Relaxed structures: P4/nmm BaHCl(001) on Pm-3m Ca3PN(100)

5 cells of BaHCl(001) on 4 of Ca3PN(100), with [2-10] along [001]; the film is strained by −3.8% and −3.8% in the plane and +4.7% along its normal. The learned potential PET-MAD placed the film on the substrate, for up to three pairs of terminations. DFT then relaxed up to 6 Å on each side of the interface, with the rest of the substrate held and the rest of the film rigid, and the same atoms of each slab alone.

The interface (30 Ba, 60 Ca, 30 Cl, 30 H, 20 N and 20 P atoms), relaxed in r2SCAN+rVV10:
190
Lattice="0 9.3948 0 -9.3948 0 0 0 0 60.48" pbc="T T F"
Ca -3.041 -0.001 7.337
Ca -3.041 4.697 7.337
N -2.438 2.343 7.431
N -2.438 7.041 7.431
Ca -0.342 2.348 7.8
Ca -0.342 7.045 7.8
P -9.216 0.001 9.607
Ca -6.713 2.347 9.622
Ca -3.012 2.346 9.627
P -9.216 4.698 9.607
Ca -6.713 7.044 9.622
Ca -3.012 7.044 9.627
P -4.734 4.694 9.91
P -4.734 9.392 9.91
Ca -0.01 2.345 11.715
Ca -0.01 7.043 11.715
N -7.024 2.346 11.885
N -2.355 2.347 11.931
Ca -7.08 4.695 11.911
Ca -2.278 4.695 11.892
N -7.024 7.044 11.885
N -2.355 7.044 11.931
Ca -7.08 9.393 11.911
Ca -2.278 9.392 11.892
Ca -4.696 2.343 12.196
Ca -4.696 7.04 12.196
P -4.697 0 14.266
P 0 0 14.266
Ca -7.046 2.349 14.266
Ca -2.349 2.349 14.266
P -4.697 4.697 14.266
P 0 4.697 14.266
Ca -7.046 7.046 14.266
Ca -2.349 7.046 14.266
Ca -7.046 0 16.615
Ca -2.349 0 16.615
N -7.046 2.349 16.615
Ca -4.697 2.349 16.615
N -2.349 2.349 16.615
Ca 0 2.349 16.615
Ca -7.046 4.697 16.615
Ca -2.349 4.697 16.615
N -7.046 7.046 16.615
Ca -4.697 7.046 16.615
N -2.349 7.046 16.615
Ca 0 7.046 16.615
P -4.697 0 18.964
P 0 0 18.964
Ca -7.046 2.349 18.964
Ca -2.349 2.349 18.964
P -4.697 4.697 18.964
P 0 4.697 18.964
Ca -7.046 7.046 18.964
Ca -2.349 7.046 18.964
Ca -7.046 0 21.313
Ca -2.349 0 21.313
N -7.046 2.349 21.313
Ca -4.697 2.349 21.313
N -2.349 2.349 21.313
Ca 0 2.349 21.313
Ca -7.046 4.697 21.313
Ca -2.349 4.697 21.313
N -7.046 7.046 21.313
Ca -4.697 7.046 21.313
N -2.349 7.046 21.313
Ca 0 7.046 21.313
P -4.697 0 23.661
P 0 0 23.661
Ca -7.046 2.349 23.661
Ca -2.349 2.349 23.661
P -4.697 4.697 23.661
P 0 4.697 23.661
Ca -7.046 7.046 23.661
Ca -2.349 7.046 23.661
Ca 0 1.977 25.81
Ca -0.019 7.443 25.815
Ca -7.415 4.703 25.924
N -7.037 2.351 26.022
Ca -2.044 4.714 25.97
N -7.077 7.032 26.028
N -2.331 2.339 26.063
Ca -4.699 2.737 26.123
N -2.334 7.064 26.085
Ca -6.667 9.383 26.095
Ca -2.739 0.003 26.15
Ca -4.725 6.705 26.248
P -0.02 0.033 28.088
P -0.002 4.665 28.066
Ca -7.531 2.333 28.325
Ca -1.947 2.473 28.314
P -4.314 4.647 28.382
Ca -2.047 6.99 28.374
Ca -7.667 7.055 28.354
P -4.766 9.201 28.481
Ca -4.815 2.33 30.11
Ca -5.085 6.753 30.272
Ca -7.845 4.583 30.503
Ca -7.432 9.391 30.473
N -6.905 2.408 30.629
N -7.24 6.929 30.668
Cl -3.412 2.03 32.526
Cl -1.708 7.633 32.498
Cl -9.251 3.895 32.76
Cl -5.099 5.707 32.834
Cl -7.224 0.118 33.18
Ba -8.096 6.707 33.514
Ba -6.326 2.923 33.638
Ba -0.688 1.034 33.837
Ba -4.351 8.595 33.92
Ba -2.472 4.838 33.958
H -8.203 2.03 35.339
H -7.217 4.828 35.253
H -6.25 7.593 35.341
H -9.152 8.545 35.325
H -2.511 0.139 35.397
H -5.291 1.109 35.355
H -1.584 2.887 35.394
H -4.391 3.835 35.361
H -0.597 5.805 35.374
H -3.429 6.736 35.429
Ba -7.225 0.114 36.848
Ba -9.063 3.899 36.908
Ba -5.36 5.739 36.905
Ba -3.468 2.007 36.99
Ba -1.545 7.638 36.98
Cl -0.635 1.062 38.014
Cl -6.272 2.941 38.014
Cl -2.514 4.819 38.014
Cl -8.151 6.698 38.014
Cl -4.393 8.577 38.014
Cl -7.211 0.122 40.193
Cl -3.453 2 40.193
Cl -9.09 3.879 40.193
Cl -5.332 5.758 40.193
Cl -1.574 7.637 40.193
Ba -0.635 1.061 41.287
Ba -6.272 2.94 41.287
Ba -2.514 4.819 41.287
Ba -8.151 6.698 41.287
Ba -4.394 8.577 41.287
H -2.515 0.123 42.868
H -5.334 1.063 42.866
H -8.152 2.002 42.868
H -1.576 2.942 42.866
H -4.394 3.881 42.868
H -7.213 4.821 42.866
H -0.636 5.76 42.868
H -3.455 6.699 42.866
H -6.273 7.639 42.868
H -9.092 8.579 42.866
Ba -7.211 0.124 44.446
Ba -3.453 2.002 44.446
Ba -9.09 3.881 44.446
Ba -5.332 5.76 44.446
Ba -1.574 7.639 44.446
Cl -0.635 1.062 45.54
Cl -6.272 2.941 45.54
Cl -2.514 4.819 45.54
Cl -8.151 6.698 45.54
Cl -4.393 8.577 45.54
Cl -7.211 0.122 47.719
Cl -3.453 2 47.719
Cl -9.09 3.879 47.719
Cl -5.332 5.758 47.719
Cl -1.574 7.637 47.719
Ba -0.637 1.063 48.812
Ba -6.274 2.942 48.812
Ba -2.516 4.821 48.812
Ba -8.153 6.7 48.812
Ba -4.395 8.579 48.812
H -2.517 0.123 50.391
H -5.335 1.06 50.39
H -8.154 2.002 50.391
H -1.577 2.939 50.39
H -4.396 3.881 50.391
H -7.214 4.818 50.39
H -0.638 5.76 50.391
H -3.456 6.697 50.39
H -6.275 7.638 50.391
H -9.092 8.576 50.39
Ba -7.211 0.124 51.969
Ba -3.453 2.003 51.969
Ba -9.09 3.882 51.969
Ba -5.332 5.761 51.969
Ba -1.574 7.64 51.969
Cl -0.635 1.063 53.124
Cl -6.271 2.942 53.124
Cl -2.514 4.821 53.124
Cl -8.15 6.7 53.124
Cl -4.393 8.579 53.124

The strained slab of P4/nmm BaHCl(001) alone (30 Ba, 30 Cl and 30 H atoms), relaxed in r2SCAN+rVV10:
90
Lattice="0 9.3948 0 -9.3948 0 0 0 0 33.6" pbc="T T F"
Cl -7.219 0.118 6.54
Cl -3.461 1.997 6.543
Cl -9.096 3.875 6.54
Cl -5.338 5.753 6.54
Cl -1.582 7.634 6.542
Ba -0.642 1.058 7.693
Ba -6.279 2.939 7.698
Ba -2.521 4.817 7.696
Ba -8.158 6.695 7.694
Ba -4.401 8.575 7.695
H -2.524 0.112 9.276
H -5.343 1.055 9.275
H -8.162 1.992 9.276
H -1.585 2.934 9.274
H -4.402 3.872 9.28
H -7.221 4.81 9.272
H -0.643 5.751 9.276
H -3.464 6.692 9.277
H -6.282 7.628 9.276
H -9.101 8.571 9.275
Ba -7.22 0.116 10.856
Ba -3.46 1.994 10.856
Ba -9.098 3.874 10.855
Ba -5.34 5.752 10.857
Ba -1.582 7.632 10.856
Cl -0.643 1.053 11.95
Cl -6.28 2.932 11.95
Cl -2.522 4.811 11.95
Cl -8.159 6.69 11.95
Cl -4.401 8.569 11.95
Cl -7.22 0.113 14.13
Cl -3.462 1.992 14.13
Cl -9.099 3.871 14.13
Cl -5.341 5.75 14.13
Cl -1.583 7.629 14.13
Ba -0.644 1.053 15.223
Ba -6.281 2.932 15.223
Ba -2.523 4.811 15.223
Ba -8.16 6.69 15.223
Ba -4.402 8.569 15.223
H -2.524 0.115 16.804
H -5.342 1.054 16.802
H -8.161 1.994 16.804
H -1.584 2.933 16.802
H -4.403 3.873 16.804
H -7.221 4.812 16.802
H -0.645 5.752 16.804
H -3.463 6.691 16.802
H -6.282 7.631 16.804
H -9.1 8.57 16.802
Ba -7.22 0.115 18.383
Ba -3.462 1.994 18.383
Ba -9.099 3.873 18.383
Ba -5.341 5.752 18.383
Ba -1.583 7.631 18.383
Cl -0.643 1.053 19.476
Cl -6.28 2.932 19.476
Cl -2.522 4.811 19.476
Cl -8.159 6.69 19.476
Cl -4.401 8.569 19.476
Cl -7.22 0.113 21.656
Cl -3.462 1.992 21.656
Cl -9.099 3.871 21.656
Cl -5.341 5.75 21.656
Cl -1.583 7.629 21.656
Ba -0.646 1.054 22.748
Ba -6.283 2.933 22.748
Ba -2.525 4.812 22.748
Ba -8.162 6.691 22.748
Ba -4.404 8.57 22.748
H -2.526 0.114 24.327
H -5.343 1.051 24.326
H -8.163 1.993 24.327
H -1.585 2.93 24.326
H -4.405 3.872 24.327
H -7.222 4.809 24.326
H -0.647 5.751 24.327
H -3.464 6.688 24.326
H -6.284 7.63 24.327
H -9.101 8.567 24.326
Ba -7.22 0.116 25.905
Ba -3.462 1.995 25.905
Ba -9.099 3.874 25.905
Ba -5.341 5.753 25.905
Ba -1.583 7.632 25.905
Cl -0.643 1.055 27.061
Cl -6.28 2.934 27.061
Cl -2.522 4.812 27.061
Cl -8.159 6.691 27.061
Cl -4.401 8.57 27.061

The interface (30 Ba, 60 Ca, 30 Cl, 30 H, 20 N and 20 P atoms), relaxed in r2SCAN+rVV10:
190
Lattice="0 9.3948 0 -9.3948 0 0 0 0 60.48" pbc="T T F"
Ca -1.992 2.349 7.249
Ca -1.992 7.046 7.249
P -0.387 4.691 7.613
P -0.387 9.389 7.613
Ca -7.16 4.694 8.892
Ca -7.16 9.392 8.892
Ca -9.29 2.343 9.369
Ca -9.29 7.04 9.369
N -6.971 2.348 9.539
N -2.506 2.345 9.503
N -6.971 7.045 9.539
N -2.506 7.042 9.503
Ca -2.227 4.695 9.77
Ca -2.227 9.392 9.77
Ca -4.748 2.348 10.101
Ca -4.748 7.046 10.101
Ca -7.264 2.348 11.847
Ca -7.264 7.045 11.847
Ca -2.212 2.346 11.945
Ca -2.212 7.043 11.945
P -4.595 0.002 12.023
P -4.595 4.7 12.023
P -0.056 0.003 12.051
P -0.056 4.7 12.051
Ca -7.046 0 14.249
Ca -2.349 0 14.249
N -7.046 2.349 14.249
Ca -4.697 2.349 14.249
N -2.349 2.349 14.249
Ca 0 2.349 14.249
Ca -7.046 4.697 14.249
Ca -2.349 4.697 14.249
N -7.046 7.046 14.249
Ca -4.697 7.046 14.249
N -2.349 7.046 14.249
Ca 0 7.046 14.249
P -4.697 0 16.598
P 0 0 16.598
Ca -7.046 2.349 16.598
Ca -2.349 2.349 16.598
P -4.697 4.697 16.598
P 0 4.697 16.598
Ca -7.046 7.046 16.598
Ca -2.349 7.046 16.598
Ca -7.046 0 18.946
Ca -2.349 0 18.946
N -7.046 2.349 18.946
Ca -4.697 2.349 18.946
N -2.349 2.349 18.946
Ca 0 2.349 18.946
Ca -7.046 4.697 18.946
Ca -2.349 4.697 18.946
N -7.046 7.046 18.946
Ca -4.697 7.046 18.946
N -2.349 7.046 18.946
Ca 0 7.046 18.946
P -4.697 0 21.295
P 0 0 21.295
Ca -7.046 2.349 21.295
Ca -2.349 2.349 21.295
P -4.697 4.697 21.295
P 0 4.697 21.295
Ca -7.046 7.046 21.295
Ca -2.349 7.046 21.295
Ca -7.046 0 23.644
Ca -2.349 0 23.644
N -7.046 2.349 23.644
Ca -4.697 2.349 23.644
N -2.349 2.349 23.644
Ca 0 2.349 23.644
Ca -7.046 4.697 23.644
Ca -2.349 4.697 23.644
N -7.046 7.046 23.644
Ca -4.697 7.046 23.644
N -2.349 7.046 23.644
Ca 0 7.046 23.644
P -9.28 0.023 25.928
Ca -6.914 2.363 25.938
P -9.285 4.689 25.894
P -4.771 4.699 25.866
Ca -6.89 7.036 25.931
P -4.72 9.39 25.919
Ca -2.558 6.958 26.049
Ca -2.544 2.422 26.064
Ca -0.046 7.048 27.789
Ca -0.043 2.361 27.859
Ca -6.89 0.012 28.073
Ca -6.899 4.696 28.113
N -7.198 7.042 28.334
N -7.178 2.365 28.406
N -2.276 2.387 28.419
N -2.264 7.015 28.394
Ca -4.578 7.007 28.528
Ca -4.588 2.422 28.583
Ca -2.512 9.393 28.879
Ca -2.366 4.714 29.274
P -5.076 4.754 30.346
P -5.133 9.384 30.32
Ca -6.772 7.064 30.547
Ca -6.767 2.266 30.662
Cl -1.233 4.598 32.415
Cl -8.771 0.948 32.468
Cl -3.094 8.292 32.989
Cl -7.169 6.445 33.139
Cl -5.299 2.644 33.186
Ba -4.182 5.464 33.639
Ba -2.325 1.769 33.759
Ba -5.994 9.231 33.885
Ba -8.038 3.629 34.117
Ba -0.481 7.405 34.054
H -3.212 3.637 35.35
H -4.132 0.81 35.444
H -5.112 7.326 35.424
H -7.085 1.689 35.514
H -0.538 2.654 35.468
H -6.081 4.604 35.478
H -2.326 6.362 35.46
H -7.968 8.381 35.488
H -1.357 9.364 35.452
H -8.977 5.505 35.559
Ba -5.126 2.686 36.95
Ba -7.001 6.458 37.026
Ba -3.267 8.309 36.979
Ba -8.915 0.807 37.1
Ba -1.437 4.547 37.087
Cl -2.333 1.743 38.114
Cl -7.969 3.622 38.114
Cl -4.212 5.501 38.114
Cl -0.454 7.38 38.114
Cl -6.09 9.259 38.114
Cl -8.909 0.803 40.294
Cl -5.151 2.682 40.294
Cl -1.393 4.561 40.294
Cl -7.03 6.44 40.294
Cl -3.272 8.319 40.294
Ba -2.333 1.743 41.388
Ba -7.97 3.622 41.388
Ba -4.212 5.501 41.388
Ba -0.454 7.38 41.388
Ba -6.091 9.258 41.388
H -4.213 0.805 42.968
H -7.031 1.744 42.967
H -0.455 2.684 42.968
H -3.273 3.623 42.967
H -6.092 4.562 42.968
H -8.91 5.502 42.967
H -2.334 6.441 42.968
H -5.152 7.381 42.967
H -7.971 8.32 42.968
H -1.395 9.26 42.967
Ba -8.909 0.805 44.547
Ba -5.151 2.684 44.547
Ba -1.393 4.563 44.547
Ba -7.03 6.442 44.547
Ba -3.272 8.321 44.547
Cl -2.333 1.743 45.64
Cl -7.969 3.622 45.64
Cl -4.212 5.501 45.64
Cl -0.454 7.38 45.64
Cl -6.09 9.259 45.64
Cl -8.909 0.803 47.82
Cl -5.151 2.682 47.82
Cl -1.393 4.561 47.82
Cl -7.03 6.44 47.82
Cl -3.272 8.319 47.82
Ba -2.335 1.744 48.912
Ba -7.972 3.623 48.912
Ba -4.214 5.502 48.912
Ba -0.456 7.381 48.912
Ba -6.093 9.26 48.912
H -4.215 0.804 50.491
H -7.032 1.741 50.491
H -0.457 2.683 50.491
H -3.275 3.62 50.491
H -6.094 4.562 50.491
H -8.911 5.499 50.491
H -2.336 6.441 50.491
H -5.153 7.378 50.491
H -7.973 8.32 50.491
H -1.395 9.257 50.491
Ba -8.909 0.806 52.069
Ba -5.151 2.685 52.069
Ba -1.393 4.564 52.069
Ba -7.03 6.443 52.069
Ba -3.272 8.322 52.069
Cl -2.332 1.744 53.225
Cl -7.969 3.623 53.225
Cl -4.211 5.502 53.225
Cl -0.453 7.381 53.225
Cl -6.09 9.26 53.225
